Relaxed surfaces of Zn2SnSiP4 (I-4)

Miller indices refer to the conventional cell with roughly a = 5.5 Å, c = 11.0 Å. A slab's termination, or an adsorbate's site, needn't be the most stable one. Unless it was free, the lattice is the bulk crystal's, which may come from another functional.

A (211) slab (20 P, 5 Si, 5 Sn and 10 Zn atoms), relaxed in r2SCAN with the first 14 atoms held:
40
Lattice="6.7002 0 0 -0.1015 10.2784 0 0 0 25.9127" pbc="T T F"
Zn 5.516 5.128 10.959
P -0.005 0.869 11.236
Zn 4.433 1.456 11.56
P 5.372 7.303 11.949
Si 3.249 8.061 12.161
P 4.534 3.606 12.525
Sn 2.166 4.389 12.762
P 3.195 10.189 12.934
Zn 1.083 0.717 13.363
P 2.161 6.736 13.64
Zn 6.599 7.323 13.964
P 0.939 2.892 14.353
Si 5.516 3.65 14.565
P -0.001 9.473 14.929
P 0.699 5.119 7.337
Sn 4.287 2.916 7.439
P 0.287 2.912 7.659
P 5.595 8.557 8.018
Si 5.702 6.302 8.112
P 4.198 5.024 8.962
Zn 3.569 9.473 8.957
Zn 2.049 5.804 9.195
P 3.286 1.464 9.46
Si 1.131 2.245 9.716
P 2.231 7.95 10.144
Sn 6.592 8.83 10.317
P 1 4.286 10.64
Sn 4.338 10.25 15.113
P 5.416 5.763 15.408
Zn 3.145 6.46 15.782
P 4.332 2.349 16.005
Zn 2.016 2.941 16.493
P 3.026 8.734 16.655
Si 0.96 9.642 17.021
Sn 0.323 6.047 17.298
Zn 6.052 1.919 17.382
P 2.439 4.998 17.579
P 1.316 1.278 18.126
Zn 4.709 8.587 18.087
P 0.138 8.203 18.612

A (100) slab (16 P, 4 Si, 4 Sn and 8 Zn atoms), relaxed in r2SCAN:
32
Lattice="5.512 0 0 0 10.8998 0 0 0 25.3236" pbc="T T F"
P 3.49 1.891 7.197
P 1.723 3.351 7.212
Sn 2.281 10.758 8.393
Si 5.439 2.617 8.579
Zn 2.457 4.986 8.683
Zn 0.449 8.784 8.982
P 4.228 4.061 9.817
P 1.604 6.901 9.806
P 1.146 1.401 10.031
P 4.023 9.611 9.951
Zn 2.717 2.734 11.214
Sn 0.063 5.518 11.301
Si 2.845 8.194 11.251
Zn 5.423 10.889 11.362
P 1.362 9.424 12.526
P 4.184 1.507 12.661
P 4.084 6.957 12.663
P 1.394 3.974 12.798
Sn 2.693 0.068 14.023
Zn 2.845 5.439 13.962
Si 5.423 2.744 14.073
Zn 0.039 8.184 14.11
P 1.61 6.851 15.292
P 4.245 4.161 15.372
P 1.152 1.451 15.518
P 4.04 9.511 15.507
Zn 2.307 3.334 16.342
Zn 0.299 10.436 16.64
Si 2.829 8.067 16.745
Sn 0.475 5.308 16.931
P 4.778 7.341 18.126
P 1.033 8.801 18.112

A (101) slab (12 P, 3 Si, 3 Sn and 6 Zn atoms), relaxed in r2SCAN with the first 8 atoms held:
24
Lattice="5.512 0 0 -2.756 6.1071 0 0 0 28.2746" pbc="T T F"
Zn 0 6.051 12.059
P 1.497 4.299 12.706
Sn 0 2.376 13.288
P 1.388 0.404 13.969
Si 2.756 4.808 14.518
P 4.015 3.046 15.183
Zn 2.756 1.132 15.748
P 1.368 5.375 16.216
P 4.5 0.556 7.695
Zn 2.908 2.076 8.035
Sn -0.196 4.872 8.002
P 1.211 3.003 9.16
Si -0.002 1.124 9.64
P -1.407 5.531 10.224
Zn 2.788 3.684 10.83
P 4.099 1.753 11.312
Zn -0.028 3.578 16.983
P 1.493 1.825 17.578
Sn 2.736 6.052 18.224
P -1.426 4.049 18.91
Si 2.671 2.293 19.468
P 4.109 0.672 20.198
Zn 0.381 4.59 20.324
P 1.167 2.576 21.1

A (001) slab (24 P, 6 Si, 6 Sn and 12 Zn atoms), relaxed in r2SCAN with the first 20 atoms held:
48
Lattice="5.512 0 0 0 11.0239 0 0 0 30.6297" pbc="T T F"
Zn 0 0 12.59
Sn 2.756 2.756 12.59
Zn 0 5.512 12.59
Sn 2.756 8.268 12.59
P 1.259 1.368 14.043
P 4.253 4.144 14.043
P 1.259 6.88 14.043
P 4.253 9.656 14.043
Zn 2.756 0 15.315
Si 0 2.756 15.315
Zn 2.756 5.512 15.315
Si 0 8.268 15.315
P 4.124 1.497 16.587
P 1.388 4.015 16.587
P 4.124 7.009 16.587
P 1.388 9.527 16.587
Sn 0 0 18.04
Zn 2.756 2.756 18.04
Sn 0 5.512 18.04
Zn 2.756 8.268 18.04
Sn 0.438 9.64 7.235
Zn 2.646 2.708 8.182
P 4.116 4.378 8.353
P 2.109 7.6 8.41
P 1.214 1 8.577
P 3.63 9.23 8.7
Zn 5.385 2.843 9.773
Si 2.881 5.602 9.776
Zn 0.085 8.257 9.915
Si 2.66 10.942 9.931
P 1.396 4.32 11.048
P 4.12 1.233 11.102
P 4.227 6.773 11.15
P 1.31 9.754 11.242
P 1.537 6.94 19.401
P 3.938 4.122 19.54
P 4.001 9.645 19.475
P 1.473 1.374 19.574
Zn 0.064 8.327 20.648
Zn 5.122 2.417 20.683
Si 2.722 5.639 20.817
Si 2.782 10.979 20.857
P 4.536 6.617 21.942
P 1.603 9.448 22.075
P 3.819 1.329 22.298
P 0.972 5.4 22.46
Zn 5.473 10.888 22.545
Sn 2.502 7.356 23.675

A (110) slab (20 P, 5 Si, 5 Sn and 10 Zn atoms), relaxed in r2SCAN with the first 16 atoms held:
40
Lattice="6.7002 0 0 -2.1657 6.3405 0 0 0 31.9873" pbc="T T F"
P 5.474 0.782 12.972
Si 3.35 0 13.064
Zn -1.083 3.17 13.064
P 1.131 4.078 13.155
P 2.368 0.814 14.935
Sn 0 0 15.012
Zn 2.267 3.17 15.012
P 4.529 3.836 15.09
P 1.041 3.952 16.87
Zn 3.35 0 16.961
Si -1.083 3.17 16.961
P 5.563 0.908 17.052
P 4.635 3.984 18.833
Zn 0 0 18.91
Sn 2.267 3.17 18.91
P 2.262 0.666 18.987
P 2.523 0.72 6.878
P 4.657 3.775 7.228
Zn 2.517 2.879 7.636
Sn -1.768 6.225 7.604
Zn 3.292 0.012 9.074
Si -1.078 3.163 9.148
P 1.049 3.955 9.072
P 5.521 0.895 9.235
P 4.66 3.97 11.046
Sn 2.283 3.18 11.124
Zn 4.533 6.327 11.122
P 2.27 0.669 11.179
Si 3.36 0.003 20.838
P 5.496 0.763 20.789
Zn -1.073 3.151 20.834
P 1.142 4.078 20.978
P 2.368 0.836 22.688
Zn 2.195 3.185 22.946
P 4.497 3.804 22.887
Sn -2.136 6.309 22.854
Si -0.707 2.986 24.309
Zn 1.46 6.094 24.341
P 5.681 0.873 24.954
P 1.132 3.863 25.009
